Relaxed crystal structures

GeSbTe2Se (Cmc21), relaxed in r2SCAN+rVV10:
{"group": "Cmc2_1", "cell": {"a": 4.141, "b": 23.384, "c": 6.026}, "sites": [["Ge", "4a", 0, 0.092, 0], ["Sb", "4a", 0, 0.3004, 0.1038], ["Te", "4a", 0, 0.2999, 0.5971], ["Te", "4a", 0, 0.4892, 0.4438], ["Se", "4a", 0, 0.1173, 0.5964]]}
